Relaxed point defects in Al3O3N (R-3m)

Each is one defect in a periodic cell, named by the atoms that it adds and removes. Nearby atoms may have rearranged, and its site needn't be the most stable one. Unless it was free, the lattice is the bulk crystal's, which may come from another functional.

One N vacancy (Al48N15O48, net moment 1 μB), relaxed in r2SCAN:
111
Lattice="5.6169 9.7288 0 0 -19.4577 0 0 6.4859 -9.303" pbc="T T T"
Al 0 -3.241 -9.298
Al 2.807 1.621 -9.298
Al 2.81 11.349 -9.298
Al 0 -9.708 -8.831
Al 2.79 -4.875 -8.831
Al 0 0 -8.825
Al 2.827 4.854 -8.831
O 0 -11.417 -8.187
O 4.27 -4.02 -8.187
O 1.346 5.709 -8.187
O 1.48 -8.874 -8.142
O 2.808 -6.573 -8.142
O 1.328 -4.011 -8.142
O 0 -1.705 -8.145
O 1.477 0.852 -8.145
O 4.137 0.855 -8.142
O 2.809 3.155 -8.142
O 4.289 5.718 -8.142
O 4.14 10.581 -8.145
N 0 -6.486 -7.957
N 2.815 -1.625 -7.972
N 0 3.25 -7.972
N 2.802 8.104 -7.972
Al 1.405 -7.297 -6.968
Al 0 -4.864 -6.968
Al 1.41 -2.431 -6.979
Al 4.241 -2.448 -7.023
Al 2.81 -0.006 -6.979
Al 1.4 2.436 -6.979
Al 4.212 2.432 -6.968
Al 0 4.897 -7.023
Al 1.376 7.28 -7.023
Al 4.207 7.298 -6.979
Al 2.807 9.723 -6.979
Al 4.217 12.165 -6.979
N 2.811 -8.109 -5.983
N 0 -3.24 -5.983
N 2.806 1.62 -5.983
O 1.45 -10.623 -5.813
O 0 -8.03 -5.796
O 1.337 -5.714 -5.796
O 4.308 -5.673 -5.813
O 2.858 -3.162 -5.813
O 1.488 -0.859 -5.806
O 4.167 -0.894 -5.813
O 0 1.719 -5.806
O 4.28 4.015 -5.796
O 1.309 4.056 -5.813
O 2.759 6.567 -5.813
O 4.129 8.87 -5.806
Al 0 -9.746 -5.116
Al 2.823 -4.856 -5.116
Al 0 0 -5.135
Al 2.794 4.873 -5.116
Al 0 -16.193 -4.645
Al 2.789 -11.361 -4.645
Al 0 -6.486 -4.645
Al 2.828 -1.633 -4.645
Al 2.808 -8.107 -4.17
Al 0 -3.243 -4.17
Al 2.809 1.622 -4.17
Al 0 -12.972 -4.146
O 2.806 -9.813 -3.504
O 1.331 -7.254 -3.493
O 4.284 -7.252 -3.504
O 0 -4.949 -3.493
O 1.479 -2.392 -3.504
O 2.811 -0.084 -3.504
O 1.333 2.477 -3.504
O 4.286 2.475 -3.493
O 4.138 7.336 -3.504
O 0 -14.706 -3.444
O 1.502 -12.105 -3.444
O 4.115 -2.376 -3.444
N 0 -9.729 -3.305
N 2.808 -4.864 -3.305
N 0 0 -3.325
N 2.809 4.864 -3.305
Al 1.402 -15.406 -2.316
Al 2.809 -12.969 -2.316
Al 1.407 -10.541 -2.316
Al 0 -8.108 -2.322
Al 1.405 -5.675 -2.322
Al 4.215 -5.677 -2.316
Al 2.808 -3.24 -2.316
Al 1.406 -0.812 -2.335
Al 4.21 -0.812 -2.316
Al 0 1.623 -2.335
Al 4.212 4.054 -2.322
Al 4.211 8.917 -2.335
N 0 -16.223 -1.33
N 2.816 -11.346 -1.33
N 0 -6.486 -1.333
N 2.801 -1.617 -1.33
O 4.286 -8.96 -1.169
O 0 -1.537 -1.169
O 1.331 0.769 -1.169
O 1.479 -13.826 -1.137
O 0 -11.264 -1.137
O 1.331 -8.96 -1.148
O 2.808 -6.401 -1.148
O 1.478 -4.096 -1.148
O 4.138 -4.097 -1.137
O 4.286 0.769 -1.148
O 2.809 3.328 -1.148
O 4.139 5.632 -1.148
Al 0 -12.972 -0.469
Al 2.813 -8.11 -0.482
Al 0 -3.238 -0.482
Al 2.804 1.619 -0.482
Al 0 0 -0.027
